Relaxed structures from a DFT study of an O vacancy near the interface of amorphous SiO2 on amorphous InGaZnO4

They can include metastable forms and reference structures, such as a clean host or a free molecule. Learned potentials proposed many of the starting structures, and made any amorphous part.

A reaction's end (Ga20HIn20O149Si35Zn20, charge +1), relaxed in r2SCAN:
245
Lattice="11 0 0 0 11 0 0 0 26.3236" pbc="T T T"
Si 9.319 10.1 0.101
O 4.734 10.297 0.099
O 7.625 9.983 0.178
O 9.766 0.568 0.448
O 6.715 1.904 0.408
O 1.557 7.49 0.518
Zn 8.832 2.161 0.61
O 4.637 3.772 0.572
Zn 0.464 5.799 0.555
Ga 6.279 0.169 0.725
O 2.154 2.521 0.723
O 2.076 10.429 0.817
In 5.414 5.814 0.915
O 9.562 6.036 0.991
O 6.649 7.488 1.159
O 10.009 9.059 1.171
In 8.646 7.585 1.892
Ga 0.924 8.766 1.874
Zn 3.019 3.897 1.951
In 1.898 1.033 2.189
O 9.055 3.25 2.179
O 1.082 4.764 2.183
O 6.065 10.809 2.495
O 4.317 5.439 2.673
Zn 4.625 9.408 2.667
Ga 10.693 3.657 2.848
O 2.727 8.488 2.821
O 6.009 2.877 3.147
O 10.975 7.535 3.096
O 0.739 10.284 3.15
O 0.481 2.076 3.341
O 3.523 10.963 3.322
O 3.175 2.563 3.423
Zn 7.872 2.542 3.49
Zn 3.685 7.017 3.715
O 8.165 8.572 3.664
Ga 5.576 4.545 3.773
Zn 0.823 5.951 3.847
Zn 7.427 10.326 3.843
O 7.041 5.664 3.902
In 5.052 1.24 3.998
Ga 2.266 9.866 4.13
O 8.568 0.857 4.225
O 5.142 8.258 4.257
O 10.348 4.611 4.466
In 10.652 0.648 4.635
Zn 6.844 7.441 4.821
In 9.952 8.226 4.791
O 2.422 6.206 4.937
Ga 2.563 2.257 5.137
O 6.193 10.924 5.285
O 1.758 0.609 5.396
O 4.8 4.652 5.439
In 8.384 4.98 5.413
O 7.316 3.164 5.525
O 2.64 9.067 5.71
O 10.461 9.916 5.792
O 4.263 1.919 5.923
O 8.575 7.007 5.887
Zn 5.057 9.361 5.937
O 0.166 7.077 6.125
O 1.858 3.608 6.202
Zn 10.89 3.728 6.224
In 7.948 1.265 6.338
O 10.133 1.933 6.268
Ga 3.17 5.005 6.282
Ga 1.893 7.548 6.418
Ga 5.64 3.535 6.726
O 6.199 7.999 6.98
In 2.006 10.578 7.235
O 9.512 4.815 7.297
O 2.905 6.411 7.456
Ga 9.967 6.695 7.509
O 4.249 10.203 7.539
O 6.191 1.895 7.615
O 6.718 4.883 7.571
O 8.101 10.612 7.632
Ga 4.566 1.03 7.669
Zn 10.008 9.926 7.686
O 3.998 3.997 7.806
Ga 7.493 8.89 7.933
Zn 5.823 6.509 8.228
O 1.554 8.737 8.179
O 2.813 1.318 8.318
Zn 10.46 1.771 8.263
O 9.192 8.198 8.318
O 8.578 2.236 8.43
O 0.344 0.087 8.45
Ga 2.503 3.127 8.458
Ga 8.05 4.034 8.593
O 0.676 3.311 8.779
O 0.307 6.264 8.838
In 2.182 7.11 9.324
Ga 6.993 1.427 9.393
O 4.282 7.556 9.44
In 4.726 9.652 9.601
O 5.123 0.746 9.658
Ga 10.841 4.705 9.657
O 6.775 9.114 9.651
O 6.81 3.273 9.947
O 9.027 4.885 9.947
Zn 0.952 9.705 9.962
O 6.59 6.334 10.159
O 3.216 3.136 10.297
Zn 5.094 3.693 10.594
O 2.899 10.083 10.691
O 10.311 10.288 10.79
O 7.793 0.702 10.908
In 3.128 1.116 10.851
In 8.36 9.594 10.927
Ga 5.138 7.014 10.991
O 1.465 7.998 11.136
Ga 8.027 5.841 11.213
O 0.651 4.996 11.309
O 4.183 5.411 11.325
O 9.794 2.59 11.453
Zn 2.345 4.143 11.64
Ga 10.504 0.9 11.704
O 9.051 7.288 11.707
O 1.252 1.534 11.848
In 7.767 2.725 11.916
O 5.638 2.442 12.149
O 4.851 8.467 12.069
H 4.306 5.335 12.334
In 0.192 6.882 12.362
O 7.346 4.731 12.523
Zn 10.756 3.789 12.667
In 2.762 8.876 12.748
O 3.598 1.072 12.949
O 7.634 9.409 12.886
O 9.948 0.028 13.322
Si 5.104 1.519 13.417
O 2.324 6.768 13.393
O 5.942 0.12 13.551
O 2.27 4.089 13.551
O 10.274 5.459 13.634
Zn 8.58 7.844 13.608
Ga 5.812 9.182 13.571
Zn 7.925 0.194 13.672
O 10.512 8.378 13.702
O 1.406 10.235 13.76
In 1.797 1.604 13.956
O 8.234 2.069 13.987
In 5.585 4.423 14.004
Si 3.025 5.452 14.085
Si 10.849 9.902 14.114
O 10.88 2.571 14.155
O 6.63 7.694 14.445
O 4.089 9.197 14.491
O 5.183 2.491 14.668
Si 9.471 2.511 14.97
Si 9.803 5.419 15.188
O 8.707 6.638 15.389
O 9.121 4 15.503
O 6.455 5.235 15.619
O 3.227 5.653 15.67
Si 7.048 6.689 15.671
O 10.354 10.052 15.662
O 2.177 1.877 15.891
O 0.08 5.629 16.142
Si 4.07 9.624 16.085
O 9.678 1.534 16.232
O 5.38 10.556 16.241
O 7.881 10.726 16.472
O 2.744 10.404 16.551
Si 9.481 10.988 16.655
Si 2.476 0.921 17.128
O 4.343 3.697 17.064
O 6.713 7.345 17.107
O 4.282 8.362 17.052
Si 6.492 0.157 17.234
Si 3.531 5.073 17.163
O 6.287 1.757 17.376
Si 0.54 5.477 17.68
O 2.049 4.892 17.807
Si 4.939 2.486 17.941
Si 5.298 7.439 17.907
O 3.78 1.357 18.003
O 4.469 6.059 18.046
O 1.242 0.921 18.167
O 9.924 10.725 18.174
O 0.51 6.98 18.289
O 10.509 4.528 18.491
O 6.424 10.51 18.716
Si 10.916 0.689 19.034
O 10.062 2.04 19.283
O 5.735 8.054 19.346
O 5.321 3.061 19.412
O 2.56 8.085 19.591
Si 1.106 7.374 19.727
Si 10.31 3.551 19.767
Si 5.84 9.589 19.905
O 4.306 9.935 20.313
O 0.308 0.026 20.442
O 3.116 4.039 20.439
O 0.124 8.401 20.496
O 1.289 6.028 20.59
O 0.645 3.507 20.668
Si 4.693 3.834 20.671
O 9.086 4.082 20.707
O 5.298 5.329 20.873
Si 3.304 8.792 20.855
Si 1.753 4.574 21.094
Si 0.594 9.718 21.329
O 6.692 9.776 21.256
O 4.037 7.622 21.721
O 2.159 9.537 21.72
O 4.933 2.985 22.024
Si 5.017 6.384 22.068
Si 8.802 3.949 22.293
O 6.471 6.96 22.437
O 7.513 3.024 22.552
O 1.905 4.702 22.693
O 10.8 9.841 22.708
Si 6.721 10.357 22.787
O 6.042 0.821 22.89
O 8.894 8.035 22.857
Si 6.079 2.42 23.006
O 10.143 3.404 23.009
O 8.53 5.399 23.036
O 8.301 10.597 23.108
Si 7.847 6.876 23.233
O 4.367 5.545 23.325
Si 9.417 9.479 23.412
O 6.052 9.359 23.846
Si 2.915 5.049 23.89
O 5.746 2.886 24.526
Si 10.564 3.425 24.578
O 2.364 6.337 24.727
O 0.732 2.337 24.82
O 2.965 3.688 24.786
O 7.577 6.922 24.845
O 9.696 9.437 24.996
O 2.987 0.916 25.141
O 2.831 9.085 25.079
O 10.905 4.918 25.167
O 9.13 3.165 25.334
Si 2.241 2.365 25.427
In 8.709 5.262 25.635
In 6.19 8.456 25.642
Si 2.756 7.571 25.704
Si 3.141 10.469 25.907
Si 5.937 3.219 26.093
O 4.311 7.285 26.184
O 6.877 4.552 26.316

A reaction's end (Ga20HIn20O149Si35Zn20, charge +1), relaxed in r2SCAN:
245
Lattice="11 0 0 0 11 0 0 0 26.3236" pbc="T T T"
Si 9.317 10.091 0.108
O 4.737 10.293 0.102
O 7.624 9.976 0.182
O 9.761 0.563 0.443
O 6.721 1.903 0.389
O 1.561 7.482 0.515
Zn 8.84 2.162 0.619
O 4.639 3.762 0.563
Zn 0.463 5.794 0.579
Ga 6.283 0.17 0.721
O 2.161 2.517 0.728
O 2.078 10.43 0.811
In 5.418 5.803 0.918
O 9.56 6.033 1
O 6.664 7.469 1.164
O 10.013 9.052 1.175
In 8.657 7.581 1.918
Ga 0.932 8.755 1.884
Zn 3.017 3.9 1.96
In 1.897 1.023 2.194
O 9.072 3.249 2.191
O 1.086 4.758 2.197
O 6.073 10.822 2.49
O 4.324 5.435 2.676
Zn 4.625 9.415 2.662
O 2.719 8.486 2.823
Ga 10.709 3.645 2.874
O 10.974 7.512 3.091
O 0.745 10.28 3.147
O 6.03 2.892 3.154
O 3.52 10.961 3.317
O 0.495 2.064 3.364
O 3.178 2.571 3.43
Zn 7.886 2.529 3.496
Zn 3.687 7.026 3.725
O 8.191 8.584 3.684
Ga 5.586 4.557 3.78
Zn 7.429 10.329 3.85
O 7.05 5.674 3.917
Zn 0.832 5.945 3.883
In 5.051 1.25 3.974
Ga 2.265 9.861 4.145
O 8.588 0.854 4.234
O 5.154 8.265 4.225
O 10.383 4.576 4.507
In 10.667 0.636 4.663
Zn 6.858 7.455 4.842
In 9.99 8.213 4.804
O 2.441 6.184 4.935
Ga 2.574 2.252 5.146
O 6.184 10.948 5.264
O 1.788 0.6 5.396
In 8.419 4.989 5.402
O 7.33 3.18 5.548
O 4.805 4.649 5.452
O 2.677 9.04 5.71
O 10.63 9.868 5.785
O 4.291 1.963 5.901
O 8.619 7.006 5.882
Zn 5.051 9.378 5.91
O 0.215 7.04 6.135
In 7.945 1.268 6.348
O 10.133 1.904 6.306
O 1.9 3.589 6.28
Zn 10.895 3.698 6.311
Ga 3.179 5.013 6.263
Ga 1.922 7.557 6.514
Ga 5.677 3.535 6.702
O 6.24 8.007 6.885
In 2.02 10.534 7.238
O 9.488 4.808 7.307
O 2.994 6.379 7.463
Ga 10.022 6.664 7.529
O 4.275 10.233 7.511
O 8.209 10.534 7.454
Ga 4.54 1.059 7.626
O 6.187 1.883 7.612
O 6.67 4.927 7.594
Zn 10.07 9.86 7.654
O 4.055 3.936 7.912
Ga 7.543 8.87 7.855
O 2.785 1.309 8.234
Zn 5.752 6.606 8.202
O 1.625 8.659 8.2
Zn 10.398 1.697 8.313
O 9.224 8.161 8.317
Ga 2.42 3.088 8.43
O 0.36 0.038 8.456
O 8.529 2.245 8.474
Ga 8.015 4.058 8.596
O 0.588 3.284 8.739
O 0.363 6.206 8.836
O 4.369 7.71 9.322
Ga 6.881 1.523 9.446
In 2.292 6.977 9.405
O 6.82 9.16 9.554
In 4.756 9.715 9.591
O 5.073 0.794 9.668
Ga 10.811 4.681 9.681
Zn 4.873 4.099 9.836
O 6.668 3.364 9.928
O 8.984 4.91 9.949
Zn 0.962 9.674 9.957
O 6.421 6.247 10.226
O 3.131 3.12 10.257
O 3.651 5.646 10.698
O 2.896 10.13 10.701
O 10.299 10.309 10.773
O 7.731 0.744 10.908
In 3.172 1.168 10.908
In 8.351 9.631 10.858
Ga 4.929 6.977 10.971
O 1.431 8.018 11.125
Ga 7.948 5.868 11.195
O 0.629 4.988 11.318
O 9.778 2.599 11.453
Zn 2.471 4.333 11.591
Ga 10.495 0.91 11.699
O 9.001 7.302 11.668
O 1.244 1.494 11.879
In 7.732 2.778 11.889
O 4.807 8.476 12.039
O 5.677 2.46 12.271
In 0.128 6.892 12.305
O 7.387 4.766 12.558
Zn 10.823 3.771 12.663
In 2.732 8.948 12.678
O 7.582 9.44 12.795
O 3.616 1.035 12.991
O 9.927 0.028 13.317
O 2.39 6.869 13.409
Si 5.104 1.532 13.501
O 2.295 4.18 13.527
Ga 5.784 9.21 13.522
Zn 7.908 0.229 13.567
O 10.281 5.461 13.616
Zn 8.526 7.881 13.555
O 5.941 0.128 13.693
O 10.462 8.375 13.68
In 5.565 4.385 13.776
O 1.374 10.222 13.789
Si 3.151 5.516 13.892
In 1.776 1.529 13.954
O 8.238 2.083 13.963
Si 10.809 9.892 14.109
O 10.895 2.573 14.169
O 6.613 7.766 14.432
O 4.056 9.248 14.459
O 5.076 2.543 14.724
Si 9.467 2.508 14.952
Si 9.768 5.421 15.149
O 8.641 6.611 15.334
O 9.116 3.996 15.496
O 6.305 5.266 15.467
Si 6.988 6.671 15.593
O 3.277 5.838 15.691
O 10.324 10.034 15.661
H 3.452 6.804 15.848
O 2.151 1.806 15.892
O 0.019 5.675 16.137
Si 4.041 9.585 16.058
O 9.66 1.526 16.219
O 5.373 10.415 16.385
O 7.871 10.705 16.518
O 2.744 10.346 16.616
Si 9.468 10.984 16.653
O 4.187 8.158 16.844
O 4.292 3.69 17.023
Si 2.464 0.883 17.143
O 6.669 7.274 17.069
Si 3.514 5.046 17.223
Si 6.495 0.146 17.271
O 6.259 1.748 17.316
O 2 4.881 17.728
Si 0.485 5.495 17.661
Si 4.926 2.477 17.898
Si 5.264 7.417 17.853
O 3.773 1.353 17.996
O 4.431 6.041 18.096
O 1.254 0.902 18.206
O 9.93 10.723 18.17
O 0.525 6.99 18.281
O 10.484 4.544 18.496
O 6.456 10.611 18.8
Si 10.908 0.681 19.044
O 5.661 8.144 19.235
O 10.064 2.043 19.276
O 5.319 3.093 19.351
O 2.564 8.113 19.575
Si 1.119 7.383 19.721
Si 10.303 3.552 19.767
Si 5.82 9.634 19.908
O 4.289 9.973 20.328
O 3.123 4.027 20.412
O 0.276 0.019 20.459
O 0.127 8.39 20.499
Si 4.705 3.835 20.64
O 1.33 6.029 20.564
O 0.648 3.517 20.652
O 9.084 4.073 20.715
O 5.294 5.335 20.85
Si 3.302 8.809 20.855
Si 1.766 4.571 21.082
Si 0.583 9.71 21.339
O 6.666 9.72 21.271
O 4.052 7.63 21.694
O 2.15 9.533 21.724
O 4.965 2.973 21.979
Si 5.018 6.382 22.056
Si 8.808 3.935 22.303
O 6.473 6.947 22.427
O 7.53 2.995 22.559
O 1.914 4.698 22.678
O 10.797 9.821 22.721
Si 6.712 10.334 22.792
O 6.037 0.803 22.869
O 8.894 8.017 22.855
Si 6.085 2.402 22.991
O 10.156 3.404 23.015
O 8.523 5.384 23.038
O 8.294 10.576 23.096
Si 7.845 6.862 23.235
O 4.365 5.539 23.304
Si 9.41 9.462 23.417
Si 2.915 5.048 23.884
O 6.046 9.347 23.861
O 5.733 2.872 24.506
Si 10.571 3.425 24.587
O 2.371 6.342 24.711
O 0.738 2.334 24.827
O 2.964 3.688 24.781
O 7.574 6.914 24.843
O 9.684 9.424 25
O 2.996 0.916 25.14
O 2.839 9.081 25.079
O 10.913 4.918 25.176
O 9.136 3.164 25.34
Si 2.247 2.363 25.432
In 8.713 5.262 25.645
Si 2.76 7.567 25.704
In 6.195 8.446 25.659
Si 3.145 10.467 25.907
Si 5.934 3.213 26.075
O 4.314 7.275 26.185
O 6.872 4.548 26.289

A reaction's end (Ga20HIn20O149Si35Zn20, charge +1), relaxed in r2SCAN:
245
Lattice="11 0 0 0 11 0 0 0 26.3236" pbc="T T T"
Si 9.311 10.106 0.095
O 4.726 10.305 0.089
O 7.617 9.999 0.17
O 9.768 0.571 0.447
O 6.715 1.921 0.427
Zn 0.464 5.807 0.545
O 1.544 7.503 0.513
Zn 8.834 2.16 0.603
O 4.63 3.784 0.587
Ga 6.267 0.182 0.717
O 2.144 2.534 0.718
O 2.069 10.443 0.815
In 5.4 5.827 0.926
O 9.563 6.046 0.986
O 6.654 7.486 1.144
O 9.997 9.061 1.162
In 8.643 7.583 1.899
Ga 0.898 8.767 1.877
Zn 3.005 3.908 1.959
O 9.051 3.298 2.137
In 1.883 1.044 2.176
O 1.082 4.786 2.178
O 6.029 10.838 2.484
Zn 4.583 9.438 2.644
O 4.288 5.465 2.679
Ga 10.686 3.683 2.828
O 2.672 8.503 2.823
O 10.933 7.54 3.092
O 5.975 2.919 3.152
O 0.692 10.285 3.16
O 0.461 2.09 3.316
O 3.488 10.97 3.333
O 3.148 2.549 3.406
Zn 7.837 2.603 3.422
O 8.139 8.589 3.649
Zn 3.649 7.048 3.723
Ga 5.55 4.584 3.784
Zn 0.812 5.973 3.849
Zn 7.432 10.359 3.79
O 7.004 5.719 3.894
In 5.016 1.272 3.995
O 8.531 0.933 4.143
Ga 2.229 9.881 4.139
O 5.099 8.306 4.221
O 10.316 4.65 4.43
In 10.605 0.664 4.594
Zn 6.819 7.499 4.81
In 9.941 8.254 4.788
O 2.389 6.233 4.95
Ga 2.483 2.223 5.113
O 6.222 10.974 5.251
O 1.672 0.575 5.417
O 4.764 4.657 5.444
In 8.378 5.024 5.368
O 7.291 3.24 5.539
O 2.601 9.089 5.717
O 10.087 10.015 5.769
O 4.156 1.858 5.907
O 8.6 7.023 5.886
Zn 5.048 9.445 5.889
O 1.76 3.644 6.036
O 10.108 1.94 6.229
Zn 10.83 3.743 6.196
Ga 3.089 4.954 6.233
O 0.198 7.184 6.155
In 7.927 1.283 6.255
Ga 1.947 7.565 6.497
Ga 5.617 3.576 6.743
O 6.189 8.034 6.835
O 9.471 4.835 7.279
In 2.032 10.563 7.284
O 3.144 6.442 7.402
O 6.145 1.908 7.516
Ga 9.972 6.717 7.488
O 4.244 10.205 7.524
Ga 4.529 1.034 7.671
O 6.559 4.966 7.663
Zn 9.89 10.008 7.689
O 3.896 3.953 7.753
Zn 5.276 6.546 7.839
O 7.88 10.693 7.783
Ga 7.435 8.831 7.932
Zn 10.493 1.798 8.231
O 1.683 8.665 8.227
O 8.588 2.253 8.333
O 9.183 8.245 8.287
O 0.311 0.051 8.418
O 2.802 1.313 8.417
Ga 7.954 4.028 8.556
Ga 2.548 3.127 8.659
O 0.701 3.322 8.814
O 0.347 6.233 8.774
Ga 7.068 1.198 9.136
In 2.273 6.98 9.412
O 4.476 7.564 9.361
O 5.181 0.671 9.604
Ga 10.779 4.728 9.633
In 4.796 9.604 9.649
O 6.819 8.865 9.681
O 6.792 3.1 9.855
O 8.929 4.909 9.893
Zn 0.979 9.607 9.946
O 3.358 3.139 10.426
O 7.782 0.496 10.713
Zn 5.212 3.804 10.704
O 2.938 10.069 10.702
O 3.308 5.806 10.835
O 10.373 10.193 10.839
In 3.18 1.095 10.882
In 8.435 9.432 10.87
O 6.158 5.604 11.045
Ga 4.828 6.829 11.063
O 1.392 8.01 11.133
O 9.859 2.384 11.34
O 0.456 4.946 11.348
Ga 7.987 5.654 11.355
In 7.83 2.412 11.58
Zn 2.313 4.342 11.598
O 8.927 7.186 11.72
Ga 10.655 0.782 11.752
O 1.34 1.501 11.895
O 4.783 8.417 12.031
O 5.842 2.578 12.343
In 0.182 6.876 12.396
Zn 10.308 3.852 12.581
O 8.101 4.292 12.624
In 2.714 8.86 12.73
O 7.621 9.403 12.798
O 3.665 1.228 12.979
O 9.967 0.049 13.385
O 5.973 0.111 13.45
H 4.375 5.772 13.416
Si 5.175 1.532 13.466
O 2.449 4.161 13.519
O 2.124 6.862 13.51
Ga 5.788 9.174 13.469
Zn 8.532 7.86 13.602
Zn 7.957 0.107 13.684
O 10.299 5.506 13.723
O 10.404 8.381 13.69
O 1.397 10.134 13.741
In 1.911 2.031 13.914
Si 3.035 5.611 14.05
O 8.245 1.986 14.149
O 10.87 2.696 14.094
Si 10.863 9.87 14.132
In 6.832 3.678 14.329
O 6.676 7.825 14.481
O 4.122 9.231 14.456
O 5.334 2.358 14.817
Si 9.575 2.466 15.01
Si 9.774 5.415 15.23
O 6.256 5.314 15.279
O 8.624 6.561 15.445
O 9.022 3.963 15.479
O 3.25 5.659 15.644
Si 6.965 6.688 15.605
O 10.379 10.008 15.691
O 2.162 1.973 15.89
Si 4.11 9.676 16.038
O 0.02 5.55 16.21
O 5.44 10.587 16.218
O 9.858 1.524 16.271
O 2.791 10.481 16.481
O 7.942 10.8 16.49
Si 9.554 10.976 16.682
O 4.288 8.421 17.028
Si 2.494 0.975 17.084
O 4.424 3.744 17.076
Si 3.522 5.07 17.125
O 6.616 7.188 17.088
Si 6.529 0.188 17.235
O 6.332 1.791 17.404
Si 0.552 5.432 17.721
O 2.046 4.811 17.768
Si 5.231 7.442 17.898
O 3.8 1.394 17.97
Si 4.965 2.51 17.952
O 1.274 0.931 18.144
O 4.354 6.101 18.065
O 9.975 10.702 18.203
O 0.559 6.95 18.291
O 10.513 4.513 18.55
O 6.439 10.523 18.707
Si 10.973 0.681 19.042
O 10.095 2.015 19.307
O 5.73 8.069 19.312
O 5.333 3.052 19.438
O 2.583 8.091 19.599
Si 1.137 7.368 19.73
Si 10.315 3.523 19.813
Si 5.844 9.597 19.889
O 4.315 9.945 20.314
O 0.389 0.022 20.442
O 3.113 4.012 20.445
O 0.15 8.395 20.494
O 1.316 6.018 20.589
O 0.643 3.498 20.719
Si 4.69 3.825 20.688
O 9.067 4.04 20.723
O 5.288 5.323 20.881
Si 3.325 8.795 20.866
Si 1.763 4.566 21.111
O 6.698 9.77 21.241
Si 0.624 9.708 21.336
O 4.063 7.627 21.725
O 2.181 9.517 21.748
O 4.923 2.984 22.046
Si 5.031 6.383 22.076
Si 8.791 3.937 22.312
O 6.491 6.952 22.424
O 7.5 3.024 22.588
O 1.921 4.715 22.704
O 10.806 9.846 22.698
O 8.908 8.034 22.849
Si 6.724 10.351 22.774
O 6.037 0.812 22.884
Si 6.066 2.409 23.024
O 10.139 3.394 23.015
O 8.54 5.397 23.036
O 8.304 10.597 23.088
Si 7.862 6.876 23.23
O 4.383 5.556 23.342
Si 9.422 9.483 23.401
O 6.061 9.348 23.834
Si 2.928 5.061 23.902
O 5.722 2.859 24.546
Si 10.562 3.429 24.581
O 2.368 6.347 24.733
O 0.733 2.344 24.816
O 2.971 3.698 24.793
O 7.587 6.929 24.838
O 9.691 9.45 24.987
O 2.984 0.927 25.137
O 2.819 9.097 25.077
O 10.904 4.924 25.164
O 9.127 3.172 25.334
Si 2.24 2.376 25.425
In 8.703 5.265 25.642
In 6.194 8.458 25.637
Si 2.749 7.586 25.708
Si 3.132 10.48 25.903
Si 5.926 3.228 26.105
O 4.303 7.305 26.195
O 6.859 4.567 26.302

A reaction's end (Ga20HIn20O149Si35Zn20, charge +1), relaxed in r2SCAN:
245
Lattice="11 0 0 0 11 0 0 0 26.3236" pbc="T T T"
O 6.87 4.557 0.017
Si 9.31 10.091 0.111
O 4.724 10.3 0.075
O 7.617 9.98 0.178
O 9.761 0.563 0.439
O 6.705 1.911 0.405
Zn 0.452 5.808 0.549
O 1.542 7.498 0.51
Zn 8.834 2.159 0.591
O 4.619 3.781 0.56
Ga 6.269 0.172 0.694
O 2.138 2.513 0.695
O 2.074 10.424 0.79
In 5.394 5.82 0.919
O 9.549 6.044 0.985
O 6.622 7.498 1.172
O 9.992 9.059 1.194
Zn 3.007 3.891 1.925
In 8.622 7.584 1.885
Ga 0.923 8.756 1.873
O 9.064 3.271 2.148
In 1.895 1.021 2.16
O 1.088 4.768 2.167
O 6.057 10.811 2.463
Zn 4.613 9.401 2.64
O 4.303 5.447 2.679
Ga 10.7 3.662 2.83
O 2.721 8.482 2.822
O 6.006 2.911 3.13
O 10.998 7.503 3.084
O 0.739 10.281 3.115
O 0.482 2.078 3.312
O 3.518 10.948 3.298
O 3.165 2.549 3.379
Zn 7.867 2.562 3.444
Zn 3.678 7.028 3.737
O 8.177 8.572 3.665
Ga 5.561 4.567 3.776
Zn 7.438 10.331 3.792
In 5.043 1.248 3.926
O 7.029 5.682 3.911
Zn 0.862 5.933 3.85
Ga 2.253 9.871 4.13
O 8.574 0.874 4.167
O 5.143 8.272 4.238
O 10.37 4.596 4.465
In 10.65 0.65 4.591
Zn 6.853 7.458 4.823
In 9.986 8.188 4.77
O 2.436 6.189 4.964
Ga 2.551 2.244 5.103
O 6.209 10.96 5.224
O 1.758 0.586 5.346
In 8.423 4.999 5.375
O 7.339 3.194 5.49
O 4.781 4.654 5.458
O 2.601 9.043 5.708
O 10.523 9.896 5.715
O 4.277 1.959 5.838
O 8.61 7.011 5.881
Zn 5.092 9.397 5.886
O 1.852 3.6 6.161
O 0.209 7.076 6.151
In 7.932 1.261 6.273
O 10.119 1.892 6.267
Zn 10.884 3.688 6.251
Ga 3.151 4.961 6.307
Ga 1.944 7.51 6.473
Ga 5.688 3.519 6.641
O 6.239 8.003 6.905
In 1.965 10.521 7.207
O 9.498 4.814 7.29
O 6.181 1.888 7.514
O 3.024 6.385 7.474
Ga 10.022 6.671 7.522
Zn 9.963 9.936 7.545
O 4.274 10.212 7.461
O 8.098 10.571 7.505
Ga 4.517 1.054 7.559
O 6.658 4.896 7.567
O 3.981 3.876 7.915
Ga 7.541 8.851 7.883
O 2.746 1.268 8.106
Zn 5.769 6.577 8.168
Zn 10.391 1.713 8.289
O 9.251 8.194 8.303
O 1.647 8.674 8.256
O 0.286 0.01 8.422
O 8.524 2.257 8.408
Ga 2.426 2.976 8.577
Ga 8.018 4.059 8.576
O 0.606 3.268 8.767
O 0.362 6.228 8.848
Ga 6.894 1.51 9.319
In 2.308 6.973 9.419
O 4.378 7.722 9.399
O 5.074 0.819 9.523
In 4.814 9.736 9.512
O 6.83 9.088 9.593
Ga 10.834 4.688 9.675
Zn 4.862 4.003 9.793
Zn 0.636 9.456 9.804
O 6.665 3.326 9.897
O 9.007 4.867 9.941
O 6.475 6.189 10.147
O 3.182 2.984 10.339
O 3.631 5.557 10.623
O 7.686 0.735 10.795
O 10.288 10.31 10.839
Ga 4.96 6.816 10.904
In 8.32 9.705 10.878
O 1.451 8.091 11.118
Ga 7.974 5.822 11.188
O 3.588 10.063 11.22
In 3.556 1.148 11.263
O 0.633 4.975 11.331
O 9.778 2.502 11.461
Zn 2.47 4.276 11.604
O 9.004 7.253 11.699
Ga 10.648 0.891 11.79
In 7.658 2.657 11.858
O 1.406 1.421 11.982
O 5.544 2.133 12.131
In 0.181 6.889 12.347
O 7.353 4.668 12.491
O 4.948 7.857 12.469
Zn 10.655 3.805 12.62
In 2.728 8.931 12.815
O 7.553 9.47 12.796
H 4.851 7.169 13.165
O 9.992 0.016 13.379
O 3.657 1.065 13.421
O 2.311 6.785 13.377
O 2.353 4.089 13.529
Si 5.202 1.56 13.636
O 10.24 5.472 13.635
Zn 8.55 7.896 13.553
Zn 8.024 0.196 13.711
O 10.457 8.363 13.696
In 5.596 4.606 13.827
Ga 5.885 9.304 13.775
O 6.06 0.174 13.882
O 8.267 2.091 13.933
O 1.409 10.142 13.893
In 1.823 1.822 14.07
Si 3.054 5.482 14.053
O 10.875 2.649 14.155
Si 10.853 9.858 14.179
O 4.127 9.197 14.541
O 6.816 7.928 14.632
O 5.439 2.727 14.672
Si 9.46 2.533 14.957
Si 9.81 5.416 15.204
O 9.102 4.006 15.527
O 6.379 5.411 15.51
O 8.754 6.635 15.497
O 3.246 5.646 15.646
O 10.304 9.988 15.709
Si 7.119 6.765 15.762
O 2.09 1.923 16.043
O 0.125 5.594 16.117
Si 4.056 9.626 16.149
O 9.683 1.511 16.186
O 5.356 10.55 16.348
O 7.868 10.729 16.514
O 2.737 10.418 16.605
Si 9.469 10.985 16.672
O 4.353 3.685 17.062
Si 3.55 5.066 17.143
O 4.284 8.335 17.072
Si 2.463 0.925 17.22
O 6.747 7.331 17.225
Si 6.497 0.16 17.298
O 6.292 1.759 17.417
Si 0.567 5.483 17.662
O 2.071 4.89 17.796
Si 4.945 2.497 17.969
Si 5.296 7.426 17.955
O 3.791 1.365 18.058
O 4.476 6.04 18.055
O 9.914 10.752 18.194
O 1.274 0.866 18.307
O 0.549 6.994 18.256
O 10.517 4.563 18.485
O 6.455 10.513 18.778
Si 10.886 0.702 19.085
O 10.052 2.076 19.267
O 5.334 3.097 19.427
O 5.692 8.06 19.398
O 2.574 8.118 19.588
Si 1.124 7.395 19.702
Si 10.301 3.585 19.755
Si 5.84 9.594 19.95
O 3.104 4.027 20.445
O 4.313 9.969 20.357
O 0.183 0.049 20.521
O 0.129 8.415 20.467
O 1.309 6.048 20.567
O 0.628 3.534 20.664
Si 4.683 3.854 20.682
O 9.074 4.115 20.693
O 5.261 5.359 20.881
Si 3.293 8.826 20.867
Si 1.746 4.592 21.085
Si 0.562 9.72 21.341
O 6.703 9.766 21.294
O 2.138 9.584 21.703
O 4.001 7.651 21.751
O 4.93 3.002 22.032
Si 4.984 6.409 22.08
Si 8.79 3.965 22.278
O 7.512 3.025 22.532
O 6.439 6.977 22.451
O 1.885 4.727 22.685
O 10.805 9.778 22.744
Si 6.729 10.368 22.814
O 6.049 0.833 22.9
O 8.864 8.03 22.867
Si 6.081 2.432 23.004
O 10.134 3.425 22.992
O 8.498 5.401 23.036
O 8.309 10.598 23.142
Si 7.816 6.876 23.242
O 4.347 5.559 23.334
Si 9.409 9.459 23.436
Si 2.896 5.051 23.887
O 6.045 9.378 23.869
O 5.755 2.908 24.523
Si 10.548 3.427 24.562
O 2.341 6.327 24.739
O 0.713 2.334 24.796
O 2.951 3.679 24.763
O 7.549 6.914 24.854
O 9.688 9.403 25.018
O 2.972 0.911 25.109
O 2.824 9.078 25.055
O 10.888 4.915 25.168
O 9.111 3.161 25.311
Si 2.223 2.357 25.4
In 8.696 5.257 25.634
In 6.172 8.453 25.648
Si 2.741 7.572 25.697
Si 3.132 10.466 25.878
Si 5.93 3.23 26.094
O 4.295 7.287 26.183
